Relaxed structures: In0.5Ga0.5P/In0.0625Al0.6875Ga0.25P on GaAs(001)

Each layer is strained to the substrate's lattice, and an alloy is one quasirandom cell.

Bulk In0.0625Al0.6875Ga0.25P, strained in its (001) plane (11 Al, 4 Ga, 1 In and 16 P atoms), relaxed in r2SCAN+rVV10:
32
Lattice="7.9917 0 0 0 7.9917 0 0 0 10.6271" pbc="T T T"
Al 0.015 4.009 0.687
Ga 3.981 4.008 0.691
Al 0.015 7.978 0.689
Al 3.98 7.978 0.691
P 5.993 0.001 1.99
P 1.998 4.007 2.022
P 5.993 3.996 1.993
P 1.998 7.981 2.019
Al 1.996 1.998 3.325
Ga 5.992 1.998 3.321
Al 1.998 5.994 3.322
Al 5.992 5.995 3.317
P 3.996 1.998 4.646
P 0.01 5.993 4.623
P 3.985 5.994 4.618
P 7.99 1.999 4.653
Al 0.013 4.011 5.952
Ga 3.984 4.011 5.951
Al 0.013 7.976 5.952
Ga 3.985 7.978 5.952
P 5.994 4.092 7.225
P 5.994 7.895 7.226
P 2 0 7.306
P 1.998 3.996 7.304
Al 2.002 2 8.635
In 5.993 1.998 8.635
Al 2 5.992 8.634
Al 5.988 5.992 8.633
P 0.1 1.998 10.047
P 3.901 1.997 10.045
P 3.994 5.993 9.966
P 7.99 5.994 9.963

A superlattice of the two layers (17 Al, 18 Ga, 13 In and 48 P atoms), relaxed in r2SCAN:
96
Lattice="7.9917 0 0 0 7.9917 0 0 0 32.9351" pbc="T T T"
Ga 4.014 4.009 0.643
Ga 7.963 4.009 0.644
Ga 4.023 7.977 0.666
In 7.966 7.98 0.703
P 1.996 3.994 1.912
P 2.119 0.005 2.041
P 5.985 4.072 2.004
P 5.872 7.902 2.133
In 2.044 2.043 3.515
In 5.954 2.033 3.522
Ga 5.949 5.946 3.474
In 2.034 5.953 3.506
P 7.872 5.988 4.845
P 0.005 1.992 4.984
P 4.11 5.882 4.972
P 3.998 2.11 5.111
In 7.955 4.034 6.447
Ga 4.038 4.039 6.458
In 7.945 7.943 6.451
In 4.032 7.953 6.453
P 2.106 4.106 7.815
P 5.888 4.001 7.932
P 1.994 7.879 7.934
P 5.988 0.005 8.052
In 2.033 2.034 9.288
Ga 5.952 2.04 9.309
Ga 2.038 5.953 9.279
Ga 5.959 5.962 9.292
P 0.002 5.881 10.538
P 7.883 2.117 10.653
P 4 5.988 10.661
P 4.101 1.999 10.775
Ga 4.026 4.033 12.037
Ga 7.952 4.041 12.013
Ga 4.037 7.951 12.038
In 7.958 7.957 11.992
P 1.988 4.005 13.279
P 5.994 4.114 13.403
P 2.091 7.99 13.356
P 5.909 7.874 13.48
In 2.015 2.024 14.845
In 5.98 2.019 14.843
In 2.01 5.975 14.86
Ga 5.974 5.973 14.886
P 4.085 5.977 16.329
P 7.896 5.991 16.299
P 4 2.012 16.398
P 7.99 2 16.369
Al 7.972 4.005 17.639
Al 4.016 7.981 17.646
Al 7.97 7.981 17.633
Ga 4.017 4.006 17.673
P 1.991 4.005 18.949
P 1.995 7.98 18.933
P 5.995 0 18.982
P 6.002 3.996 18.997
Al 1.994 1.995 20.261
Ga 5.995 1.997 20.306
Al 1.995 5.995 20.256
Al 5.997 5.996 20.303
P 0.012 1.997 21.617
P 3.984 1.997 21.605
P 0.024 5.994 21.588
P 3.974 5.994 21.577
Al 0.02 4.011 22.916
Ga 3.976 4.01 22.915
Al 0.021 7.976 22.915
Ga 3.977 7.977 22.915
P 5.995 4.091 24.186
P 5.996 7.894 24.183
P 1.997 0 24.274
P 1.997 3.996 24.276
Al 2.001 1.997 25.603
In 5.998 1.995 25.601
Al 1.999 5.995 25.6
Al 5.992 5.995 25.596
P 0.002 5.996 26.934
P 3.993 6.003 26.924
P 0.105 1.996 27.021
P 3.899 1.989 27.007
Al 0.023 4.011 28.287
Ga 3.978 4.01 28.26
Al 0.022 7.977 28.295
Al 3.976 7.978 28.295
P 5.994 0 29.586
P 2.018 4.009 29.616
P 5.978 3.998 29.558
P 1.999 7.98 29.645
Al 2.015 2.014 30.939
Ga 5.979 2.014 30.895
Al 2.014 5.981 30.942
Al 5.978 5.981 30.893
P 7.971 2.083 32.2
P 7.978 5.908 32.176
P 4.01 5.998 32.248
P 4.021 1.994 32.269
